Relaxed crystal structures

Cu2HgGeS4 (Pmn21), relaxed in r2SCAN+rVV10:
{"group": "Pmn2_1", "cell": {"a": 7.668, "b": 6.507, "c": 6.293}, "sites": [["Cu", "4b", 0.2495, 0.1702, 0], ["Hg", "2a", 0, 0.3449, 0.5051], ["Ge", "2a", 0, 0.6774, 0.9961], ["S", "2a", 0, 0.3421, 0.9083], ["S", "2a", 0, 0.7093, 0.3517], ["S", "4b", 0.2301, 0.8449, 0.8609]]}
